Relaxed structures from a DFT study of interstitial H near the interface of amorphous Al2O3 on β-Ga2O3(-201)

They can include metastable forms and reference structures, such as a clean host or a free molecule. Learned potentials proposed many of the starting structures, and made any amorphous part.

A periodic cell (Al48Ga60HO162, charge -1), relaxed in r2SCAN:
271
Lattice="10.5862 0 0 0.3246 10.5813 0 0 0 25.3893" pbc="T T T"
Al 0.453 9.937 0.014
Ga 5.96 8.697 0.101
Ga 3.668 6.665 0.193
Ga 9.878 2.25 0.327
Ga 7.821 0.149 0.4
Ga 1.691 4.236 0.443
O 5.438 6.955 0.746
O 3.379 4.867 0.808
O 0.385 5.514 1.045
O 7.594 9.081 1.018
O 0.98 2.67 1.067
O 6.207 4.035 1.14
O 8.374 6.136 1.133
O 4.759 9.971 1.065
O 9.582 0.473 1.157
O 6.653 1.451 1.23
O 3.88 1.924 1.214
O 2.595 7.701 1.248
O 10.477 8.502 1.281
O 1.838 10.437 1.282
O 8.805 3.39 1.359
Ga 6.455 5.895 1.962
Ga 4.345 3.778 2.083
Ga 3.199 9.291 2.127
Ga 2.078 1.61 2.219
Ga 1.027 7.198 2.222
Ga 8.679 8.027 2.178
Ga 5.059 0.815 2.398
Ga 9.402 4.941 2.443
Ga 7.28 2.893 2.458
Ga 10.833 10.115 2.616
O 2.766 3.223 3.141
O 4.958 5.342 3.126
O 7.094 7.353 3.147
O 9.882 6.717 3.236
O 3.317 0.394 3.271
O 5.511 2.542 3.317
O 7.698 4.614 3.343
O 2.052 6.032 3.397
O 4.267 8.216 3.373
O 1.481 8.832 3.381
O 9.25 9.447 3.438
O 0.638 1.07 3.468
O 6.461 10.287 3.48
O 8.339 1.77 3.586
O 10.525 3.923 3.558
Ga 3.749 6.524 3.918
Ga 5.966 8.582 3.971
Ga 1.665 4.358 4.078
Ga 7.8 0.109 4.162
Ga 10.03 2.252 4.157
H 6.1 6.227 4.972
Ga 3.193 0.521 5.136
Ga 9.76 6.892 5.116
Ga 5.372 2.643 5.183
Ga 7.721 4.606 5.181
Ga 1.386 8.956 5.227
O 4.9 0.947 5.707
O 0.863 7.275 5.729
O 3.077 9.425 5.727
O 7.08 3.027 5.775
O 9.321 5.207 5.755
O 6.458 5.892 5.815
O 3.712 6.598 5.849
O 4.227 3.838 5.946
O 1.508 4.487 5.946
O 5.875 8.67 5.878
O 7.692 0.248 6.005
O 2.06 1.712 5.951
O 9.877 2.387 6.003
O 8.614 8.055 5.954
O 10.8 10.17 5.965
Ga 4.106 8.345 6.918
Ga 0.519 1.121 6.988
Ga 8.126 1.999 7.047
Ga 2.681 3.228 6.973
Ga 10.322 4.127 7.02
Ga 4.781 5.355 7.008
Ga 1.886 6.233 6.967
Ga 7.083 7.566 7.018
Ga 9.261 9.589 6.984
Ga 6.258 10.499 6.983
O 5.324 7.085 7.944
O 9.336 0.762 8.016
O 6.559 1.432 8.035
O 0.936 2.884 8.007
O 8.747 3.56 8.027
O 3.1 5.015 8.005
O 0.365 5.652 8.035
O 2.553 7.765 7.958
O 7.47 9.241 8.007
O 4.731 9.867 7.979
O 1.556 0.052 8.219
O 3.734 2.18 8.21
O 5.916 4.319 8.178
O 8.086 6.404 8.18
O 10.283 8.516 8.223
Ga 3.255 0.49 8.77
Ga 5.413 2.646 8.796
Ga 7.593 4.748 8.822
Ga 9.779 6.844 8.799
Ga 1.401 8.946 8.78
Ga 5.178 7.253 9.831
Ga 9.204 0.909 9.872
Ga 0.794 3.042 9.866
Ga 2.976 5.153 9.878
Ga 7.351 9.372 9.873
O 0.313 1.357 10.429
O 2.495 3.467 10.425
O 4.681 5.585 10.431
O 6.869 7.681 10.421
O 9.044 9.809 10.437
O 3.125 0.639 10.636
O 8.044 2.114 10.645
O 10.217 4.239 10.643
O 4.011 8.438 10.615
O 1.259 9.091 10.645
O 6.187 10.579 10.623
O 5.299 2.784 10.663
O 7.472 4.897 10.685
O 1.824 6.343 10.676
O 9.659 6.989 10.67
Ga 1.359 0.278 11.635
Ga 6.484 1.534 11.649
Ga 4.643 9.983 11.624
Ga 3.537 2.41 11.671
Ga 8.67 3.658 11.665
Ga 5.7 4.532 11.714
Ga 0.257 5.766 11.69
Ga 7.892 6.633 11.717
Ga 2.459 7.875 11.662
Ga 10.09 8.735 11.674
O 4.737 1.178 12.723
O 1.994 1.803 12.663
O 6.932 3.3 12.747
O 4.132 3.959 12.683
O 6.327 6.068 12.722
O 8.53 8.174 12.682
O 2.882 9.609 12.675
O 10.714 10.282 12.652
O 9.118 5.415 12.786
O 0.683 7.535 12.793
O 5.679 8.918 12.842
O 7.517 0.456 12.852
O 9.713 2.588 12.853
O 1.296 4.685 12.867
O 3.46 6.852 12.956
Ga 9.221 0.903 13.348
Ga 0.827 3.002 13.394
Ga 7.366 9.356 13.413
Ga 2.967 5.155 13.459
Ga 5.159 7.275 13.465
Al 2.791 9.738 14.438
Al 4.667 1.217 14.518
Al 6.883 3.385 14.536
Al 9.136 5.496 14.602
Al 0.561 7.645 14.598
O 6.293 1.767 15.011
O 4.447 10.161 14.95
O 8.537 3.877 15.092
O 0.185 5.978 15.124
O 1.294 0.251 15.154
O 9.083 0.991 15.191
O 0.74 2.927 15.229
O 5.663 4.533 15.215
O 2.163 8.241 15.161
O 2.88 5.058 15.272
O 8.011 6.68 15.323
O 5.329 7.378 15.317
O 7.262 9.496 15.258
O 3.525 2.314 15.361
O 9.986 8.759 15.399
Al 6.428 6.075 15.919
Al 1.857 1.724 16.01
Al 7.309 0.673 16.107
Al 4.061 3.903 16.095
Al 9.64 2.733 16.213
Al 5.561 9.058 16.161
Al 10.499 10.359 16.17
Al 1.354 5.157 16.44
Al 8.457 8.3 16.42
Al 2.34 8.312 16.963
O 5.646 0.13 17.066
O 0.105 1.379 17.127
O 7.974 2.248 17.084
O 10.471 4.181 17.185
O 8.724 10.2 17.23
O 1.505 6.784 17.343
O 6.747 8.084 17.334
O 3.946 9.052 17.258
O 2.638 4.168 17.43
O 6.921 5.251 17.396
O 2.603 1.04 17.547
O 1.036 9.458 17.453
O 5.088 3.515 17.665
O 9.308 7.194 17.699
Al 4.091 0.145 17.91
Al 6.968 3.408 18.092
Al 1.074 0.43 18.282
Al 8.203 5.949 18.357
Al 3.802 4.116 18.719
Al 0.324 7.428 18.679
Al 7.793 0.554 18.799
Al 10.211 4.11 18.915
O 8.458 4.261 18.985
Al 6.624 8.282 19.104
O 6.617 1.919 19.169
O 10.703 5.751 19.548
O 4.167 5.566 19.647
O 2.099 7.912 19.613
O 4.36 0.449 19.659
O 7.475 6.815 19.713
O 4.918 8.346 19.698
O 7.541 9.645 19.691
O 9.145 0.696 19.87
O 0.461 2.878 19.851
O 10.294 8.591 19.91
O 1.166 0.175 19.951
O 3.48 2.942 19.999
Al 3.604 7.181 20.099
Al 5.205 2.07 20.271
Al 1.932 3.073 20.816
Al 1.223 9.106 20.843
Al 4.406 9.717 20.785
Al 10.523 1.279 20.892
Al 9.05 9.615 20.851
O 5.808 3.727 20.956
Al 5.024 5.304 21.328
Al 0.322 5.827 21.296
Al 7.981 6.504 21.385
O 1.658 4.664 21.662
O 9.233 5.245 21.816
O 4.084 6.868 21.783
O 2.909 9.431 21.756
O 1.566 1.827 21.948
O 8.637 8.041 21.912
O 10.593 10.245 21.906
O 5.387 1.481 21.965
O 0.898 7.334 21.985
O 6.402 6.244 22.064
O 5.548 9.322 22.061
O 9.49 2.215 22.213
O 8.139 10.564 22.29
Al 6.158 0.076 22.727
Al 5.603 3.141 22.754
O 4.283 4.414 22.752
Al 5.477 7.651 22.812
Al 8.886 3.74 22.875
Al 9.25 0.654 23.202
Al 2.642 4.759 23.165
O 7.19 3.709 23.471
Al 3.094 9.42 23.546
Al 1.734 1.723 23.673
Al 0.972 7.375 23.72
Al 8.62 8.291 23.664
O 6.911 7.968 23.974
O 3.054 0.539 24.083
O 2.062 3.407 24.144
O 2.188 6.14 24.19
O 9.859 7.041 24.219
O 4.262 8.174 24.16
O 1.515 8.96 24.239
O 0.231 1.028 24.339
O 5.273 2.425 24.394
O 9.755 4.154 24.371
O 9.404 9.729 24.381
O 6.203 10.507 24.478
O 8.258 1.667 24.644
Al 4.49 0.976 25.131
Al 6.826 2.885 25.135
Al 9.572 5.653 25.271

A periodic cell (Al48Ga60HO162, charge +1), relaxed in HSE06:
271
Lattice="10.5862 0 0 0.3246 10.5813 0 0 0 25.3893" pbc="T T T"
Al 0.456 9.96 0.01
Ga 5.962 8.713 0.091
Ga 3.649 6.691 0.18
Ga 9.867 2.277 0.33
Ga 7.834 0.161 0.411
Ga 1.682 4.254 0.437
O 5.423 6.957 0.761
O 3.367 4.888 0.864
O 7.594 9.099 1.024
O 0.97 2.691 1.081
O 0.381 5.528 1.065
O 8.376 6.118 1.127
O 4.76 9.972 1.094
O 9.59 0.484 1.171
O 3.879 1.912 1.224
O 6.159 4.067 1.189
O 6.645 1.465 1.269
O 2.602 7.702 1.292
O 10.469 8.508 1.312
O 1.837 10.444 1.312
O 8.772 3.402 1.396
Ga 6.546 5.928 1.851
Ga 4.315 3.683 1.994
Ga 3.201 9.306 2.133
Ga 2.045 1.613 2.235
Ga 1.008 7.205 2.221
Ga 8.685 8.075 2.193
Ga 5.065 0.788 2.412
Ga 7.267 2.899 2.502
Ga 9.368 4.945 2.478
Ga 10.835 10.123 2.62
O 2.758 3.23 3.129
O 7.094 7.362 3.089
O 4.88 5.397 3.222
O 9.86 6.719 3.246
O 3.31 0.409 3.287
O 5.488 2.564 3.341
O 7.64 4.637 3.381
O 2.028 6.038 3.409
O 4.278 8.231 3.393
O 1.47 8.837 3.408
O 9.249 9.467 3.45
O 0.617 1.084 3.482
O 6.458 10.258 3.5
O 8.327 1.766 3.602
O 10.515 3.924 3.558
H 5.395 5.099 3.979
Ga 3.623 6.659 4.017
Ga 5.989 8.533 3.998
Ga 1.653 4.354 4.066
Ga 7.788 0.109 4.171
Ga 10.006 2.265 4.166
Ga 9.766 6.88 5.129
Ga 3.192 0.509 5.153
Ga 5.393 2.608 5.227
Ga 7.618 4.727 5.257
Ga 1.364 8.967 5.255
O 4.902 0.924 5.703
O 7.095 3.046 5.749
O 9.307 5.197 5.722
O 0.864 7.273 5.721
O 3.068 9.414 5.727
O 4.25 3.842 5.926
O 1.516 4.482 5.926
O 6.4 5.918 5.905
O 3.654 6.617 5.878
O 8.609 8.041 5.94
O 5.866 8.678 5.877
O 7.687 0.244 6.003
O 2.072 1.708 5.964
O 9.882 2.386 6.005
O 10.785 10.17 5.988
Ga 7.05 7.474 6.945
Ga 0.51 1.132 6.998
Ga 8.117 2.011 7.042
Ga 2.69 3.248 6.972
Ga 10.306 4.131 7.008
Ga 4.858 5.37 6.973
Ga 1.892 6.235 6.978
Ga 4.093 8.354 6.958
Ga 9.229 9.578 6.997
Ga 6.263 10.469 6.987
O 9.319 0.773 8.014
O 6.54 1.44 7.996
O 0.93 2.9 7.997
O 8.729 3.577 7.999
O 3.115 5.021 7.983
O 0.348 5.662 7.997
O 5.282 7.111 7.964
O 2.521 7.784 7.952
O 7.457 9.216 7.987
O 4.712 9.889 7.963
O 1.554 0.052 8.205
O 3.739 2.18 8.189
O 5.909 4.301 8.204
O 8.089 6.404 8.187
O 10.278 8.509 8.206
Ga 3.243 0.505 8.767
Ga 5.409 2.636 8.804
Ga 7.583 4.755 8.819
Ga 9.771 6.844 8.796
Ga 1.379 8.96 8.783
Ga 5.185 7.241 9.849
Ga 9.207 0.9 9.879
Ga 0.803 3.033 9.868
Ga 2.994 5.141 9.868
Ga 7.359 9.352 9.861
O 0.325 1.342 10.394
O 2.51 3.454 10.389
O 4.691 5.57 10.415
O 6.879 7.667 10.404
O 9.053 9.791 10.401
O 3.135 0.627 10.62
O 8.048 2.104 10.633
O 10.227 4.228 10.63
O 4.019 8.427 10.613
O 1.266 9.08 10.633
O 6.199 10.562 10.609
O 5.306 2.761 10.656
O 7.485 4.884 10.674
O 1.84 6.329 10.663
O 9.676 6.978 10.655
Ga 1.363 0.273 11.634
Ga 4.652 9.975 11.624
Ga 6.491 1.519 11.651
Ga 3.543 2.404 11.67
Ga 8.676 3.649 11.663
Ga 5.707 4.524 11.718
Ga 0.267 5.757 11.686
Ga 7.898 6.625 11.718
Ga 2.466 7.864 11.663
Ga 10.092 8.728 11.671
O 1.988 1.809 12.624
O 10.707 10.288 12.615
O 4.74 1.168 12.713
O 6.937 3.295 12.736
O 4.129 3.96 12.652
O 6.325 6.069 12.692
O 8.527 8.176 12.651
O 2.885 9.605 12.663
O 7.531 0.44 12.833
O 9.724 2.572 12.829
O 1.307 4.671 12.848
O 9.127 5.411 12.771
O 0.689 7.532 12.781
O 5.692 8.906 12.827
O 3.472 6.838 12.945
Ga 9.225 0.898 13.354
Ga 0.828 2.997 13.393
Ga 7.371 9.35 13.416
Ga 2.97 5.147 13.459
Ga 5.166 7.271 13.467
Al 2.803 9.728 14.435
Al 4.679 1.205 14.521
Al 6.897 3.375 14.537
Al 9.152 5.488 14.599
Al 0.569 7.64 14.6
O 4.46 10.147 14.936
O 6.307 1.754 14.996
O 1.306 0.239 15.141
O 8.555 3.868 15.073
O 0.2 5.972 15.112
O 9.093 0.978 15.186
O 0.745 2.901 15.216
O 5.677 4.524 15.208
O 2.171 8.234 15.155
O 2.886 5.037 15.263
O 8.026 6.671 15.313
O 5.352 7.371 15.307
O 7.274 9.488 15.254
O 3.537 2.303 15.359
O 9.994 8.754 15.397
Al 6.447 6.066 15.913
Al 1.865 1.705 16.003
Al 7.317 0.67 16.111
Al 4.07 3.893 16.104
Al 9.654 2.726 16.211
Al 5.574 9.051 16.164
Al 10.505 10.352 16.173
Al 1.375 5.16 16.448
Al 8.467 8.295 16.424
Al 2.348 8.314 16.958
O 5.653 0.125 17.058
O 0.117 1.369 17.119
O 7.981 2.25 17.068
O 10.498 4.17 17.18
O 8.728 10.203 17.233
O 1.512 6.789 17.344
O 6.759 8.079 17.334
O 3.958 9.047 17.254
O 2.669 4.189 17.434
O 6.934 5.248 17.388
O 2.613 1.03 17.542
O 1.045 9.455 17.451
O 5.103 3.521 17.669
O 9.314 7.194 17.703
Al 4.102 0.139 17.909
Al 6.982 3.406 18.079
Al 1.088 0.424 18.276
Al 8.208 5.949 18.353
Al 3.825 4.123 18.728
Al 0.331 7.422 18.68
Al 7.792 0.545 18.808
Al 10.22 4.11 18.907
O 8.47 4.262 18.971
Al 6.635 8.274 19.104
O 6.628 1.924 19.17
O 10.704 5.749 19.553
O 2.113 7.913 19.626
O 4.372 0.449 19.663
O 4.18 5.566 19.675
O 7.482 6.806 19.715
O 4.932 8.343 19.714
O 7.548 9.636 19.701
O 1.161 0.186 19.949
O 9.133 0.686 19.894
O 0.456 2.881 19.862
O 10.31 8.586 19.917
O 3.492 2.948 20.007
Al 3.615 7.181 20.114
Al 5.22 2.072 20.28
Al 1.936 3.071 20.811
Al 1.237 9.115 20.826
Al 9.062 9.605 20.847
Al 4.412 9.716 20.784
Al 10.521 1.281 20.889
O 5.815 3.724 20.988
Al 5.031 5.304 21.343
Al 0.325 5.819 21.297
Al 7.988 6.494 21.383
O 1.663 4.659 21.67
O 9.24 5.237 21.841
O 4.091 6.87 21.805
O 2.912 9.435 21.758
O 8.65 8.028 21.911
O 10.602 10.244 21.914
O 5.409 1.486 21.985
O 1.565 1.837 21.955
O 0.908 7.312 22.002
O 6.411 6.248 22.075
O 5.529 9.331 22.089
O 9.484 2.208 22.239
O 8.146 10.525 22.332
Al 6.161 0.073 22.738
Al 5.611 3.148 22.767
O 4.294 4.424 22.782
Al 5.483 7.652 22.808
Al 8.888 3.736 22.892
Al 9.268 0.64 23.196
Al 2.648 4.767 23.159
O 7.197 3.712 23.512
Al 3.1 9.423 23.539
Al 8.623 8.314 23.648
Al 1.731 1.734 23.672
Al 0.973 7.381 23.725
O 6.915 7.98 23.983
O 3.048 0.543 24.097
O 2.066 3.421 24.16
O 2.195 6.137 24.224
O 9.861 7.052 24.237
O 4.262 8.172 24.187
O 1.529 8.957 24.264
O 0.235 1.039 24.358
O 5.275 2.439 24.424
O 9.754 4.135 24.412
O 9.417 9.735 24.403
O 6.194 10.513 24.497
O 8.253 1.675 24.683
Al 4.488 0.981 25.124
Al 6.833 2.879 25.15
Al 9.587 5.658 25.272

A periodic cell (Al48Ga60HO162, charge -1), relaxed in HSE06:
271
Lattice="10.5862 0 0 0.3246 10.5813 0 0 0 25.3893" pbc="T T T"
Al 0.449 9.928 0.018
Ga 5.959 8.694 0.079
Ga 3.657 6.644 0.213
Ga 7.817 0.157 0.397
Ga 9.877 2.244 0.351
Ga 1.681 4.222 0.428
O 3.376 4.834 0.737
O 5.434 6.947 0.709
O 0.999 2.647 1.047
O 7.609 9.08 0.953
O 4.754 10.001 1.035
O 9.583 0.461 1.149
O 6.263 3.997 1.107
O 0.419 5.504 1.053
O 8.412 6.092 1.131
O 3.893 1.931 1.225
O 2.549 7.702 1.2
O 6.643 1.415 1.253
O 10.473 8.491 1.295
O 1.828 10.435 1.299
O 8.855 3.357 1.449
Ga 4.328 3.742 2.027
Ga 6.458 5.887 1.954
Ga 8.694 8.048 2.139
Ga 3.188 9.301 2.058
Ga 2.069 1.628 2.254
Ga 1.062 7.201 2.28
Ga 5.064 0.768 2.429
Ga 7.271 2.893 2.467
Ga 9.38 4.948 2.479
Ga 10.812 10.123 2.627
O 4.922 5.272 2.962
O 7.15 7.379 3.006
O 2.744 3.248 3.127
O 3.298 0.452 3.287
O 5.515 2.505 3.328
O 9.921 6.706 3.255
O 4.175 8.315 3.276
O 7.678 4.621 3.377
O 1.418 8.842 3.407
O 9.223 9.463 3.423
O 0.596 1.095 3.463
O 2.164 6.08 3.453
O 6.406 10.179 3.52
O 8.306 1.744 3.603
O 10.545 3.945 3.572
Ga 3.937 6.563 3.963
Ga 5.902 8.397 4.013
Ga 9.987 2.285 4.138
Ga 1.686 4.417 4.065
Ga 7.734 0.077 4.15
H 5.473 6.875 4.575
Ga 3.205 0.506 5.145
Ga 9.763 6.879 5.126
Ga 5.381 2.642 5.183
Ga 7.584 4.742 5.226
Ga 1.391 8.942 5.243
O 4.89 0.965 5.726
O 9.288 5.202 5.725
O 7.077 3.059 5.753
O 0.843 7.283 5.761
O 3.072 9.424 5.755
O 1.506 4.478 5.939
O 7.694 0.247 5.999
O 2.077 1.697 5.981
O 9.876 2.386 5.994
O 4.243 3.837 5.96
O 3.616 6.595 5.963
O 8.614 8.039 5.963
O 5.874 8.755 5.975
O 10.807 10.152 6.001
O 6.501 5.867 6.137
Ga 0.507 1.132 6.975
Ga 8.105 2.015 7.013
Ga 2.687 3.248 6.971
Ga 10.303 4.143 6.984
Ga 4.845 5.379 6.983
Ga 1.92 6.24 6.966
Ga 7.057 7.498 6.99
Ga 4.101 8.345 6.969
Ga 9.236 9.582 6.982
Ga 6.247 10.462 6.973
O 9.317 0.783 8.01
O 6.543 1.432 8.009
O 0.916 2.9 8
O 8.724 3.581 8
O 3.103 4.999 8.022
O 0.359 5.66 8.01
O 5.279 7.128 8.021
O 2.522 7.793 8.001
O 7.482 9.232 8.019
O 4.704 9.898 8.013
O 1.528 0.08 8.242
O 3.716 2.193 8.231
O 10.267 8.533 8.244
O 5.873 4.31 8.273
O 8.097 6.445 8.273
Ga 3.229 0.51 8.77
Ga 5.404 2.626 8.799
Ga 7.57 4.771 8.789
Ga 9.797 6.849 8.802
Ga 1.377 8.974 8.783
Ga 9.204 0.905 9.86
Ga 0.796 3.038 9.853
Ga 2.988 5.141 9.875
Ga 5.177 7.25 9.871
Ga 7.361 9.358 9.867
O 0.306 1.36 10.425
O 2.487 3.464 10.431
O 9.044 9.813 10.44
O 4.669 5.589 10.47
O 6.862 7.691 10.458
O 3.124 0.632 10.64
O 8.047 2.1 10.648
O 10.228 4.229 10.646
O 6.199 10.559 10.638
O 5.297 2.755 10.671
O 7.48 4.887 10.678
O 1.841 6.327 10.694
O 9.686 6.988 10.676
O 4.016 8.43 10.656
O 1.262 9.09 10.65
Ga 1.357 0.277 11.636
Ga 8.671 3.652 11.65
Ga 4.646 9.981 11.635
Ga 6.486 1.521 11.652
Ga 3.536 2.403 11.672
Ga 5.707 4.523 11.714
Ga 0.265 5.759 11.69
Ga 7.899 6.625 11.714
Ga 2.459 7.87 11.675
Ga 10.093 8.733 11.675
O 1.986 1.806 12.65
O 10.707 10.29 12.639
O 4.732 1.168 12.728
O 6.933 3.296 12.744
O 4.131 3.953 12.674
O 6.331 6.063 12.716
O 8.532 8.174 12.673
O 2.876 9.611 12.681
O 9.71 2.586 12.846
O 9.125 5.417 12.78
O 0.69 7.541 12.8
O 7.518 0.45 12.856
O 1.297 4.681 12.872
O 5.681 8.915 12.857
O 3.464 6.846 12.973
Ga 9.218 0.904 13.348
Ga 0.821 3 13.39
Ga 7.37 9.351 13.415
Ga 2.97 5.147 13.457
Ga 5.167 7.268 13.467
Al 2.793 9.733 14.444
Al 4.67 1.21 14.525
Al 6.89 3.381 14.537
Al 9.144 5.496 14.597
Al 0.563 7.646 14.607
O 6.296 1.763 15.007
O 4.447 10.156 14.951
O 8.546 3.879 15.08
O 0.19 5.979 15.122
O 1.295 0.244 15.15
O 9.087 0.984 15.187
O 0.738 2.908 15.219
O 5.671 4.528 15.218
O 2.162 8.242 15.169
O 2.881 5.041 15.267
O 8.021 6.676 15.321
O 5.347 7.372 15.315
O 7.27 9.491 15.258
O 3.528 2.307 15.366
O 9.987 8.758 15.404
Al 6.442 6.069 15.919
Al 1.854 1.712 16.007
Al 7.311 0.676 16.111
Al 4.062 3.897 16.105
Al 9.646 2.733 16.209
Al 5.569 9.053 16.163
Al 10.501 10.36 16.171
Al 1.367 5.161 16.446
Al 8.46 8.299 16.426
Al 2.336 8.317 16.971
O 5.642 0.126 17.054
O 0.108 1.376 17.121
O 7.977 2.262 17.061
O 10.491 4.175 17.182
O 8.722 10.21 17.233
O 1.502 6.788 17.343
O 6.756 8.085 17.338
O 3.948 9.047 17.252
O 2.66 4.187 17.432
O 6.927 5.254 17.396
O 2.601 1.031 17.54
O 1.035 9.463 17.451
O 5.096 3.52 17.669
O 9.309 7.196 17.702
Al 4.09 0.137 17.902
Al 6.977 3.407 18.083
Al 1.073 0.43 18.281
Al 8.207 5.951 18.359
Al 3.816 4.122 18.727
Al 0.326 7.423 18.685
Al 7.797 0.541 18.812
Al 10.218 4.111 18.911
O 8.467 4.261 18.968
Al 6.632 8.277 19.109
O 6.627 1.916 19.155
O 4.365 0.448 19.645
O 10.697 5.752 19.55
O 2.108 7.913 19.605
O 4.17 5.572 19.652
O 7.483 6.812 19.717
O 4.924 8.348 19.69
O 7.553 9.637 19.695
O 0.461 2.879 19.849
O 1.167 0.178 19.947
O 9.149 0.691 19.875
O 10.305 8.591 19.909
O 3.477 2.941 19.992
Al 3.611 7.186 20.105
Al 5.211 2.07 20.259
Al 1.931 3.073 20.815
Al 1.232 9.107 20.837
Al 4.415 9.719 20.777
Al 10.527 1.277 20.896
O 5.8 3.723 20.943
Al 9.063 9.611 20.859
Al 5.025 5.303 21.329
Al 0.321 5.827 21.299
Al 7.986 6.501 21.393
O 1.66 4.665 21.652
O 2.92 9.432 21.745
O 9.237 5.239 21.826
O 4.095 6.87 21.781
O 5.402 1.476 21.947
O 1.562 1.826 21.943
O 8.653 8.034 21.912
O 10.603 10.242 21.9
O 0.903 7.333 21.981
O 5.561 9.323 22.042
O 6.403 6.241 22.058
O 9.494 2.209 22.223
O 8.151 10.558 22.295
Al 6.167 0.072 22.721
Al 5.599 3.131 22.74
O 4.279 4.404 22.739
Al 5.481 7.659 22.803
Al 8.887 3.73 22.89
Al 9.266 0.645 23.203
Al 2.643 4.762 23.157
O 7.186 3.688 23.454
Al 3.102 9.429 23.539
Al 1.725 1.723 23.67
Al 0.985 7.382 23.717
Al 8.629 8.29 23.665
O 6.917 7.971 23.951
O 3.05 0.548 24.082
O 2.033 3.414 24.12
O 4.273 8.195 24.146
O 2.203 6.15 24.168
O 9.874 7.037 24.221
O 1.521 8.97 24.231
O 0.227 1.028 24.341
O 5.267 2.414 24.381
O 9.738 4.142 24.397
O 9.421 9.727 24.371
O 6.202 10.508 24.462
O 8.257 1.679 24.666
Al 4.495 0.969 25.142
Al 6.816 2.871 25.117
Al 9.611 5.651 25.287
